Relaxed structures: amorphous Si72Mg28 oxynitride with 16% N

A learned potential made each cell by melting and quenching, and set its density. DFT then relaxed only the atoms.

A cell of the glass (Mg9N8O41Si22), relaxed in r2SCAN:
80
Lattice="10.1433 0 0 0 10.1433 0 0 0 10.1433" pbc="T T T"
Si 6.68 4.001 0.024
O 1.973 8.073 0.225
O 8.295 4.358 0.402
O 6.306 2.515 0.471
O 5.581 5.008 0.591
N 9.998 9.858 1.064
O 8.671 1.922 1.225
O 4.188 7.038 1.328
Si 2.599 1.111 1.431
Si 1.075 8.731 1.436
O 1.202 1.957 1.485
Si 7.083 1.815 1.767
Si 4.592 5.525 1.792
Si 9.929 1.187 1.964
O 3.187 4.75 1.975
N 2.238 9.743 2.241
O 6.525 0.432 2.269
O 0.374 7.589 2.3
O 3.675 1.889 2.44
Mg 8.756 4.042 2.425
N 0.429 4.945 2.783
N 8.1 6.036 2.911
O 7.191 2.897 2.994
Si 9.738 6.38 3.09
Si 2.044 4.971 3.175
O 5.358 5.568 3.216
N 9.601 1.355 3.623
Mg 5.591 9.577 3.607
Si 3.201 2.326 3.941
Si 6.763 6.271 3.861
Si 2.356 9.661 3.992
O 2.511 6.23 4.101
O 6.094 7.773 4.119
O 2.396 3.697 4.186
O 3.761 8.991 4.31
Mg 7.665 1.657 4.532
N 2.208 1.15 4.564
O 9.978 6.858 4.681
Mg 4.157 7.116 4.652
Si 0.518 0.917 4.835
N 0.878 9.327 4.862
O 5.999 0.574 5.126
O 4.331 2.574 5.119
Si 9.784 8.323 5.415
O 8.382 9.017 5.443
O 6.794 5.859 5.45
Mg 1.496 6.454 5.822
Mg 6.868 7.964 6.024
Si 5.435 1.732 6.065
O 10.115 1.621 6.233
O 6.714 2.69 6.212
Mg 2.98 3.389 6.48
Mg 6.297 4.517 6.726
N 3.423 7.15 6.729
O 0.049 7.653 6.915
O 1.957 4.965 6.99
O 5.493 8.931 7.079
O 4.43 4.588 7.298
O 4.494 1.634 7.49
Si 4.021 8.498 7.527
Si 3.283 5.693 7.622
O 2.954 9.729 7.73
Si 0.293 1.788 7.814
O 7.604 7.411 7.824
O 1.961 2.048 7.858
Si 9.166 7.233 8.138
Si 3.202 1.047 8.361
O 9.657 3.079 8.425
O 9.476 5.661 8.46
O 10.077 0.48 8.633
O 7.14 4.219 8.56
Mg 6.461 8.725 8.803
Si 8.794 4.318 8.954
O 3.121 5.983 9.231
O 4.413 8.204 9.174
O 9.563 8.135 9.396
O 7.646 9.955 9.563
Si 9.197 9.71 9.712
O 3.194 1.05 10.01
Si 3.366 7.328 10.102

A cell of the glass (Mg9N8O43Si23), relaxed in r2SCAN:
83
Lattice="10.2756 0 0 0 10.2756 0 0 0 10.2756" pbc="T T T"
O 2.223 7.55 0.166
O 4.319 9.236 0.166
Mg 10.237 5.144 0.315
Si 3.795 7.732 0.369
O 4.833 4.077 0.562
N 9.683 7.379 0.582
N 6.889 7.493 0.733
Si 3.901 0.401 0.888
O 2.429 1.4 1.168
O 8.905 3.856 1.17
Mg 2.955 4.242 1.267
O 5.413 0.966 1.522
O 1.177 4.939 1.834
O 3.93 7.248 1.92
O 0.492 9.357 2.044
Si 9.857 8.102 2.264
Mg 5.742 4.509 2.426
O 3.426 9.831 2.391
Si 6.881 7.525 2.494
Mg 1.523 0.501 2.699
O 6.711 2.855 2.869
O 6.753 6.02 2.938
Mg 8.745 3.139 2.958
O 3.907 4.323 3.034
Si 4.1 8.456 3.034
N 8.311 8.457 2.969
Si 5.949 1.451 3.073
O 5.718 8.537 3.124
O 0.05 1.927 3.236
O 0.274 6.973 3.195
Si 0.708 5.431 3.299
O 7.152 0.528 3.685
O 9.707 4.604 3.962
O 4.668 1.43 4.089
Si 8.221 9.695 4.181
O 1.879 5.263 4.371
O 3.395 8.161 4.438
Si 3.381 4.687 4.51
O 2.04 1.131 4.694
Si 0.332 1.573 4.8
N 9.722 0.038 4.894
Si 3.506 1.74 5.212
O 4.207 5.818 5.309
O 3.355 3.33 5.41
Si 9.575 4.259 5.644
Si 3.735 7.308 5.83
O 7.82 9.117 5.764
N 0.063 2.745 5.938
O 8.029 4.358 6.041
Si 9.385 9.477 6.343
O 2.319 7.124 6.636
O 10.189 8.125 6.599
O 3.941 1.148 6.667
N 0.084 5.327 6.719
O 4.852 8.017 6.677
Si 0.784 6.789 7.028
Mg 6.405 8.873 7.264
O 9.312 0.161 7.64
Mg 8.222 5.436 7.637
Mg 0.579 3.428 7.836
Si 4.683 1.362 8.116
O 5.089 2.98 8.229
O 5.978 0.379 8.282
N 7.497 7.393 8.56
O 0.631 6.807 8.69
O 0.904 1.505 8.932
O 9.269 4.075 8.99
O 6.491 5.108 9.1
Si 9.868 0.346 9.173
N 3.695 1.199 9.503
Si 5.68 3.739 9.528
O 0.674 9.425 9.454
Si 6.272 6.691 9.579
O 4.646 6.814 9.613
Si 2.21 1.961 9.845
O 1.998 3.57 9.825
O 6.959 2.758 9.946
Si 0.772 7.891 9.885
O 8.438 9.614 9.906
Mg 6.944 0.682 10
O 9.02 1.54 10.016
Si 8.215 8.006 10.04
Si 8.57 3.102 10.087

A cell of the glass (Mg8N8O40Si22), relaxed in r2SCAN:
78
Lattice="10.0759 0 0 0 10.0759 0 0 0 10.0759" pbc="T T T"
O 2.388 1.528 0.182
N 2.036 4.509 0.308
Si 0.918 1.718 0.687
Si 6.424 9.124 0.659
Si 6.548 3.009 0.757
O 7.689 4.201 0.829
O 5.977 7.57 0.858
O 2.417 6.975 1.032
O 0.095 0.394 1.07
Mg 0.41 7.055 1.066
O 7.899 9.227 1.333
O 5.352 0.016 1.436
Si 1.43 4.202 1.841
O 0.738 2.734 2.012
Si 9.278 9.592 2.058
N 6.406 2.357 2.307
Si 6.306 6.885 2.288
O 0.297 5.346 2.408
O 7.865 6.453 2.405
O 0.092 8.344 2.511
Si 5.309 1.111 2.643
Mg 3.452 6.224 2.574
O 5.359 5.639 2.685
O 3.846 1.821 2.912
O 2.691 4.254 2.982
Mg 8.195 2.395 3.348
Si 8.96 5.612 3.262
O 5.908 8.039 3.314
O 8.871 0.419 3.364
O 8.269 4.271 3.798
Si 3.365 3.008 3.912
O 2.686 7.201 4.013
O 5.574 0.343 4.126
Mg 6.28 4.781 4.28
Mg 0.894 7.901 4.3
O 9.366 6.698 4.437
Si 5.762 8.797 4.735
O 2.171 2.449 4.865
Si 8.373 0.133 4.954
N 4.647 3.513 4.987
O 7.711 1.595 5.137
N 7.473 8.777 5.28
Si 3.285 7.326 5.544
Mg 5.791 1.747 5.627
O 7.249 5.938 5.652
Si 8.243 7.224 5.715
N 4.584 8.301 5.732
O 9.812 9.913 5.685
O 3.491 5.765 6.071
O 0.345 3.842 6.192
O 1.788 7.775 6.222
Si 1.52 2.821 6.324
Si 4.045 4.305 6.401
Mg 8.996 4.955 6.691
N 9.325 6.996 6.981
O 1.151 1.465 7.135
O 2.85 3.424 7.204
Si 10.058 0.344 7.258
O 5.803 1.173 7.389
O 5.237 4.316 7.5
Si 0.724 7.597 7.51
N 8.619 1.051 7.865
O 0.528 9.136 8.078
Si 6.917 0.79 8.43
O 8.531 4.056 8.425
O 1.534 6.729 8.647
Si 8.695 2.437 8.894
Si 5.315 4.996 8.974
O 6.709 5.759 9.092
O 4.003 5.903 9.158
O 6.564 9.457 9.171
Mg 3.086 3.024 9.365
N 7.226 1.993 9.651
O 0.01 2.502 9.66
Si 8.13 5.182 9.655
Si 2.494 6.03 9.787
O 9.212 6.236 10.001
O 5.184 3.726 10.066

A cell of the glass (Mg9N8O41Si22), relaxed in r2SCAN:
80
Lattice="10.1433 0 0 0 10.1433 0 0 0 10.1433" pbc="T T T"
O 2.018 9.878 0.152
Si 0.786 0.746 0.433
O 3.327 4.654 0.39
O 9.525 10.048 0.596
Mg 3.922 10.031 0.669
O 7.204 2.424 0.981
Si 8.476 8.794 0.978
Si 9.861 5.877 1.121
O 9.252 7.398 1.24
O 8.666 4.78 1.275
N 5.995 4.929 1.327
O 0.913 1.828 1.633
Si 4.362 4.759 1.668
Si 7.288 3.959 1.836
O 0.939 5.802 2.143
O 7.518 9.298 2.152
O 4.261 9.134 2.369
O 4.228 3.334 2.471
O 3.541 5.879 2.588
Mg 7.246 1.239 2.821
O 2.149 0.358 3.227
Si 1.29 1.723 3.239
Si 2.073 6.291 3.168
O 2.14 7.911 3.333
Mg 5.963 8.503 3.279
N 7.452 3.27 3.354
Si 3.086 9.208 3.494
O 2.114 2.976 3.82
Si 3.716 3.256 4.001
O 6.179 0.176 4.099
O 10.095 1.602 4.142
O 1.499 5.682 4.551
O 4.336 1.972 4.709
O 6.02 6.743 4.658
Si 7.803 4.009 4.814
O 4.114 4.605 4.805
O 8.616 5.355 4.9
N 3.823 9.43 5.052
Si 5.026 0.58 5.152
Si 5.316 5.499 5.478
Mg 8 7.095 5.461
N 9.967 7.839 5.494
Si 9.674 1.731 5.734
O 8.362 2.75 5.81
O 6.43 4.283 5.801
Si 0.964 6.631 5.755
O 2.43 7.3 6.153
Si 3.058 8.773 6.444
N 9.26 0.333 6.476
O 5.607 0.856 6.619
O 0.767 2.446 6.585
Si 0.026 9.08 6.606
O 4.765 5.994 6.918
O 1.665 9.544 6.917
O 0.483 5.712 7.046
Mg 6.689 2.504 7.061
O 7.288 8.137 7.179
N 4.027 8.63 7.837
Mg 5.955 9.623 7.977
Si 0.716 2.875 8.131
Si 4.344 6.978 8.161
O 9.492 3.757 8.343
N 9.848 8.51 8.253
Si 9.786 5.364 8.366
Si 8.3 7.821 8.385
Mg 9.038 0.36 8.526
O 2.003 3.755 8.561
O 8.337 6.137 8.581
O 7.317 1.127 8.665
O 2.816 6.473 8.749
O 6.179 3.36 8.827
Mg 1.748 8.441 8.804
O 0.489 1.565 9.147
O 5.422 6.82 9.296
Si 2.219 5.117 9.474
Mg 6.403 5.222 9.487
Si 6.408 2.007 9.716
O 7.64 8.561 9.72
N 0.581 5.647 9.779
O 5.192 0.999 10.026

A cell of the glass (Mg9N8O43Si23), relaxed in r2SCAN:
83
Lattice="10.2756 0 0 0 10.2756 0 0 0 10.2756" pbc="T T T"
O 1.182 3.031 0.013
Si 2.236 6.285 0.032
Si 7.194 1.048 0.649
O 5.599 6.287 0.552
N 3.042 4.895 0.658
Si 8.64 8.585 0.666
O 5.159 8.784 0.841
O 3.453 2.172 0.905
Si 4.795 4.881 0.852
Si 1.266 8.769 1.05
Si 2.302 3.316 1.212
O 1.564 7.204 1.191
Si 5.908 7.516 1.563
O 7.49 7.963 1.633
O 9.982 8.963 1.66
O 2.337 9.588 1.913
Mg 4.687 1.099 2.072
N 6.757 1.075 2.259
O 5.147 4.513 2.403
O 1.631 3.204 2.655
O 5.393 7.055 3.022
Si 2.593 9.704 3.558
Si 7.49 1.574 3.709
O 7.853 3.199 3.685
Si 5.171 5.537 3.71
N 4.087 0.129 3.756
Mg 9.879 9.585 3.863
O 1.28 0.239 4.026
O 8.958 0.937 3.987
Mg 0.923 2.105 4.078
O 2.217 8.212 4.205
O 6.527 5.253 4.595
O 3.879 5.359 4.574
Si 7.749 4.253 4.9
N 6.382 1.338 5.107
O 9.108 5.126 5.107
Si 4.982 0.297 5.171
O 1.185 6.08 5.456
O 10.166 8.335 5.546
Si 1.515 7.695 5.563
O 2.062 2.411 5.701
Mg 2.636 4.443 5.652
O 5.405 9.126 5.813
O 7.679 3.388 6.292
Si 10.182 5.378 6.301
O 4.097 0.909 6.4
O 7.551 7.949 6.51
Si 6.852 2.003 6.665
Si 2.655 1.438 6.859
Si 9.123 8.057 6.87
N 2.418 7.947 6.981
Si 6.009 8.23 6.983
O 0.506 4.132 7.053
O 5.049 6.938 7.205
O 7.788 0.915 7.476
O 3.098 5.161 7.458
N 9.63 6.548 7.453
O 1.849 0.138 7.551
Si 3.483 6.699 7.674
O 5.866 2.567 7.802
O 9.407 9.245 7.901
O 2.818 2.331 8.245
Si 2.427 8.96 8.442
Mg 1.82 4.057 8.498
O 6.094 8.898 8.491
Si 8.804 0.316 8.597
O 9.937 1.4 8.915
Mg 6.974 3.774 9.025
O 3.73 9.858 9.037
Si 9.603 6.076 9.103
N 3.074 7.308 9.238
Mg 4.538 2.291 9.271
O 8.71 4.756 9.337
Mg 1.524 1.188 9.368
O 0.879 5.654 9.53
Si 5.179 9.524 9.665
O 1.338 9.339 9.776
Mg 9.542 3.038 9.941
O 5.367 3.884 10.036
O 9.151 7.377 9.983
O 5.674 0.766 10.135
N 8.16 10.037 10.169
O 7.761 2.4 10.267

A cell of the glass (Mg9N8O43Si23), relaxed in r2SCAN:
83
Lattice="10.2756 0 0 0 10.2756 0 0 0 10.2756" pbc="T T T"
Si 7.564 3.096 0.051
Si 2.183 8.804 0.243
O 6.028 7.514 0.383
O 3.774 8.948 0.486
O 9.399 6.065 0.757
O 9.029 0.648 0.94
O 1.399 1.573 1.053
Si 10.073 2.02 1.156
Mg 1.165 6.407 1.352
Si 5.003 8.332 1.385
N 6.639 3.048 1.462
O 1.523 8.565 1.833
Mg 5.296 1.398 1.886
Si 8.625 6.515 2.198
O 8.187 8.006 2.219
O 5.535 9.609 2.232
O 2.468 5.255 2.388
O 4.345 7.185 2.354
O 10.025 2.905 2.464
O 7.472 5.474 2.533
Mg 8.525 9.822 2.523
Si 6.608 4.127 2.748
O 5.055 4.655 3.013
Si 3.883 5.767 3.007
O 9.956 6.249 3.144
O 7.386 0.841 3.387
Si 1.16 9.055 3.393
Mg 1.19 3.751 3.452
O 10.15 9.899 3.499
O 4.108 1.52 3.571
O 7.169 3.412 4.122
O 2.48 9.827 4.089
Mg 5.859 10.193 4.247
O 1.281 7.701 4.397
Si 2.932 1.087 4.57
Si 7.679 1.915 4.575
O 3.668 6.26 4.605
Si 0.306 6.318 4.691
O 1.596 2.069 4.85
O 1.094 4.979 4.903
O 9.217 1.872 5.115
Mg 3.18 8.142 5.12
O 6.609 1.388 5.668
N 5.147 8.95 5.702
O 4.134 3.985 5.937
O 9.568 6.568 5.928
O 3.682 0.926 6.042
Si 0.283 1.866 6.001
Si 4.189 5.57 6.031
O 5.668 6.272 6.189
Mg 5.198 2.469 6.262
O 7.709 8.178 6.38
Si 6.122 7.818 6.536
O 0.826 0.551 6.768
Si 4.202 9.811 6.869
O 2.967 8.793 7.038
O 10.247 2.991 7.141
Si 9.043 7.557 7.16
O 3.16 5.879 7.267
N 0.154 8.345 7.67
Mg 3.198 3.871 7.846
Mg 1.969 7.331 7.972
O 5.805 7.97 8.134
Si 0.452 9.921 8.11
O 4.923 0.214 8.154
O 4.857 2.836 8.182
O 9.356 0.435 8.58
Si 0.201 3.326 8.747
N 8.222 6.946 8.656
O 10.17 4.975 8.789
N 1.825 2.83 8.999
Si 5.205 1.543 9.057
Si 6.899 7.902 9.326
N 1.704 10.102 9.421
N 6.9 1.642 9.534
Si 8.842 5.623 9.51
Si 8.215 0.497 9.713
O 7.578 4.593 9.651
O 7.489 9.345 9.75
Si 2.257 1.47 9.922
N 9.38 2.797 10.04
O 1.83 7.327 9.961
O 3.974 1.481 10.261
